Relaxed point defects in SiTi4N2Al (P-6m2)

Each is one defect in a periodic cell, named by the atoms that it adds and removes. Nearby atoms may have rearranged, and its site needn't be the most stable one. Unless it was free, the lattice is the bulk crystal's, which may come from another functional.

One N vacancy (Al12N23Si12Ti48), relaxed in r2SCAN:
95
Lattice="-8.9311 -5.1564 0 8.9311 -5.1564 0 0 0 13.188" pbc="T T T"
Si -4.482 -6.023 0.001
Si -1.474 -6.026 0.001
Si 1.474 -6.026 0.001
Si 4.482 -6.023 0.001
Si -5.956 -3.438 0.006
Si -2.975 -3.42 0.001
Si 0 -3.436 0.006
Si 2.975 -3.42 0.001
Si 5.956 -3.438 0.006
Ti -2.983 -6.87 2.02
Ti 0 -6.894 2.023
Ti 2.983 -6.87 2.02
Ti -7.399 -4.272 1.991
Ti -4.458 -4.295 2.02
Ti -1.49 -4.305 2.02
Ti 1.49 -4.305 2.02
Ti 4.458 -4.295 2.02
Ti 7.399 -4.272 1.991
Ti 0 -1.769 1.991
Ti -2.961 -1.71 2.023
Ti 2.961 -1.71 2.023
N -1.494 -7.732 3.198
N 1.494 -7.732 3.198
N -5.949 -5.153 3.198
N -2.977 -5.156 3.21
N 0 -5.161 3.215
N 2.977 -5.156 3.21
N 5.949 -5.153 3.198
N -4.462 -2.576 3.215
N -1.488 -2.584 3.198
N 1.488 -2.584 3.198
N 4.462 -2.576 3.215
Ti 0 -8.572 4.373
Ti -4.475 -6.016 4.358
Ti -1.484 -6.023 4.358
Ti 1.484 -6.023 4.358
Ti 4.475 -6.016 4.358
Ti -5.971 -3.447 4.351
Ti -2.973 -3.43 4.358
Ti 0 -3.418 4.351
Ti 2.973 -3.43 4.358
Ti 5.971 -3.447 4.351
Ti -1.508 -0.87 4.373
Ti 1.508 -0.87 4.373
Al -2.972 -6.883 6.594
Al 0 -6.892 6.595
Al 2.972 -6.883 6.594
Al -7.45 -4.301 6.599
Al -4.475 -4.298 6.594
Al -1.484 -4.289 6.594
Al 1.484 -4.289 6.594
Al 4.475 -4.298 6.594
Al 7.45 -4.301 6.599
Al -2.962 -1.71 6.595
Al 0 -1.71 6.599
Al 2.962 -1.71 6.595
Ti 0 -8.594 8.828
Ti -4.465 -6.015 8.827
Ti -1.49 -6.015 8.827
Ti 1.49 -6.015 8.827
Ti 4.465 -6.015 8.827
Ti -5.951 -3.436 8.831
Ti -2.977 -3.439 8.827
Ti 0 -3.441 8.831
Ti 2.977 -3.439 8.827
Ti 5.951 -3.436 8.831
Ti -1.489 -0.86 8.828
Ti 1.489 -0.86 8.828
N -1.489 -7.732 9.981
N 1.489 -7.732 9.981
N -5.952 -5.157 9.981
N -2.977 -5.156 9.983
N 0 -5.157 9.984
N 2.977 -5.156 9.983
N 5.952 -5.157 9.981
N -4.465 -2.578 9.984
N -1.49 -2.58 9.981
N 1.49 -2.58 9.981
N 4.465 -2.578 9.984
N 0 0 9.982
Ti -2.976 -6.874 11.175
Ti 0 -6.876 11.167
Ti 2.976 -6.874 11.175
Ti -7.441 -4.296 11.173
Ti -4.465 -4.298 11.175
Ti -1.49 -4.297 11.175
Ti 1.49 -4.297 11.175
Ti 4.465 -4.298 11.175
Ti 7.441 -4.296 11.173
Ti -2.976 -1.718 11.167
Ti 0 -1.72 11.173
Ti 2.976 -1.718 11.167
Si 0 -8.625 13.185
Si -1.461 -0.844 13.185
Si 1.461 -0.844 13.185
